Relaxed surfaces of BaRh2Sn2 (I4/mmm)

Miller indices refer to the conventional cell with roughly a = 4.6 Å, c = 11.5 Å. A slab's termination, or an adsorbate's site, needn't be the most stable one. Unless it was free, the lattice is the bulk crystal's, which may come from another functional.

A (001) slab (6 Ba, 12 Rh and 12 Sn atoms), relaxed in PBEsol:
30
Lattice="6.2958 0 0 0 6.2958 0 0 0 33.4908" pbc="T T F"
Ba 0 0 8.248
Sn 3.148 0 9.475
Sn 0 3.148 9.478
Rh 1.588 1.587 10.854
Rh 4.708 1.587 10.854
Rh 1.588 4.709 10.854
Rh 4.708 4.709 10.854
Sn 0 0 12.159
Sn 3.148 3.148 12.203
Ba 3.148 0 13.785
Ba 0 3.148 13.78
Sn 0 0 15.395
Sn 3.148 3.148 15.419
Rh 1.563 1.574 16.745
Rh 4.733 1.574 16.745
Rh 1.563 4.722 16.745
Rh 4.733 4.722 16.745
Sn 3.148 0 18.072
Sn 0 3.148 18.095
Ba 0 0 19.71
Ba 3.148 3.148 19.706
Sn 3.148 0 21.288
Sn 0 3.148 21.332
Rh 1.588 1.561 22.637
Rh 4.708 1.561 22.637
Rh 1.588 4.735 22.637
Rh 4.708 4.735 22.637
Sn 0 0 24.013
Sn 3.148 3.148 24.016
Ba 0 3.148 25.242

A (001) slab (3 Ba, 6 Rh and 6 Sn atoms), relaxed in PBEsol with the first 5 atoms held:
15
Lattice="4.4518 0 0 0 4.4518 0 0 0 31.8836" pbc="T T F"
Sn 2.226 2.226 13.797
Rh 2.226 0 15.138
Rh 0 2.226 15.138
Sn 0 0 16.48
Ba 2.226 2.226 18.087
Sn 0 0 8.012
Rh 2.226 0 9.35
Rh 0 2.226 9.35
Sn 2.226 2.226 10.637
Ba 0 0 12.18
Sn 0 0 19.708
Rh 2.226 0 21.059
Rh 0 2.226 21.059
Sn 2.226 2.226 22.465
Ba 0 0 23.686

A (105) slab (12 Ba, 24 Rh and 24 Sn atoms), relaxed in PBEsol:
60
Lattice="8.9037 0 0 -2.2259 12.5953 0 0 0 28.3057" pbc="T T F"
Ba 0.001 0.301 8.196
Sn 2.337 2.693 8.356
Sn 6.564 2.687 8.356
Rh 2.231 5.132 9
Rh 6.672 5.125 8.996
Sn -0.004 6.121 9.432
Rh -0.001 3.377 9.528
Sn 4.454 6.123 9.542
Rh 4.451 3.429 9.676
Ba 2.224 8.762 10.045
Ba 6.679 8.771 10.135
Sn 0.048 11.38 10.303
Sn 4.404 11.378 10.299
Rh 2.247 1.357 10.588
Rh 6.656 1.355 10.589
Rh 6.676 11.95 11.515
Rh 2.227 11.99 11.569
Sn 0 1.95 11.685
Sn 4.452 1.962 11.782
Ba 2.206 4.71 12.008
Ba 6.696 4.709 12.009
Sn 0.005 7.422 12.419
Sn 4.447 7.421 12.439
Rh -0.003 10.032 12.557
Rh 4.455 10.033 12.555
Rh 6.682 8.048 13.622
Rh 2.221 8.061 13.618
Sn 2.227 10.633 13.758
Sn 6.678 10.625 13.751
Ba 2.19 0.794 14.153
Ba 6.714 0.794 14.153
Sn 4.451 3.55 14.548
Sn 0 3.559 14.555
Rh -0.004 6.135 14.684
Rh 4.457 6.122 14.688
Rh 6.681 4.151 15.749
Rh 2.223 4.15 15.751
Sn 2.231 6.762 15.867
Sn 6.673 6.761 15.886
Ba -0.019 9.475 16.297
Ba 4.471 9.473 16.297
Sn 2.226 12.221 16.523
Sn 6.678 12.234 16.62
Rh 4.45 2.193 16.737
Rh 0.001 2.233 16.79
Rh 2.248 0.233 17.717
Rh 6.656 0.231 17.717
Sn 2.273 2.805 18.006
Sn 6.63 2.803 18.002
Ba -0.001 5.412 18.171
Ba 4.454 5.421 18.261
Rh 2.227 10.754 18.629
Sn 2.223 8.06 18.764
Rh 6.679 10.806 18.778
Sn 6.682 8.063 18.873
Rh 0.006 9.058 19.31
Rh 4.447 9.051 19.305
Sn 0.114 11.496 19.95
Sn 4.341 11.491 19.95
Ba -0.001 1.287 20.109

A (103) slab (5 Ba, 10 Rh and 10 Sn atoms), relaxed in PBEsol:
25
Lattice="4.4518 0 0 -2.2259 8.9088 0 0 0 29.0605" pbc="T T F"
Sn 0 8.388 8.382
Rh 2.226 1.992 8.491
Ba 2.226 5.801 8.687
Sn 0 3.058 8.776
Rh 0 0.413 9.457
Rh 0 7.527 10.868
Sn 0 4.958 11.306
Ba 2.226 2.229 11.531
Sn 2.226 8.383 11.863
Rh 2.226 5.836 12.326
Rh 0 4.193 13.79
Sn 0 1.648 14.259
Ba 0 7.807 14.53
Sn 2.226 5.057 14.802
Rh 2.226 2.511 15.27
Rh 0 0.868 16.735
Sn 2.226 7.23 17.197
Ba 0 4.475 17.53
Sn 2.226 1.747 17.755
Rh 0 8.086 18.193
Rh 2.226 6.291 19.603
Sn 2.226 3.646 20.284
Ba 0 0.903 20.373
Rh 0 4.713 20.57
Sn 0 7.225 20.678

A (116) slab (7 Ba, 14 Rh and 14 Sn atoms), relaxed in PBEsol:
35
Lattice="6.2958 0 0 0 11.1337 0 0 0 26.4119" pbc="T T F"
Sn 0 4.231 7.962
Ba 0 0.752 8.368
Sn 0 8.121 8.384
Rh 1.634 6.143 8.511
Rh 4.662 6.143 8.511
Sn 3.148 1.384 9.569
Ba 3.148 8.969 9.806
Rh 1.553 3.406 9.914
Rh 4.743 3.406 9.914
Sn 3.148 5.402 10.395
Sn 0 9.724 11.18
Ba 0 6.253 11.442
Rh 1.562 0.652 11.515
Rh 4.734 0.652 11.515
Sn 0 2.684 11.867
Sn 3.148 7.134 12.947
Ba 3.148 3.576 13.206
Rh 1.539 9.143 13.206
Rh 4.757 9.143 13.206
Sn 3.148 0.019 13.465
Sn 0 4.469 14.545
Rh 1.562 6.501 14.897
Rh 4.734 6.501 14.897
Ba 0 0.9 14.97
Sn 0 8.562 15.231
Sn 3.148 1.751 16.017
Rh 1.553 3.747 16.498
Rh 4.743 3.747 16.498
Ba 3.148 9.318 16.606
Sn 3.148 5.769 16.843
Rh 1.634 1.01 17.901
Rh 4.662 1.01 17.901
Ba 0 6.401 18.044
Sn 0 10.166 18.028
Sn 0 2.922 18.45
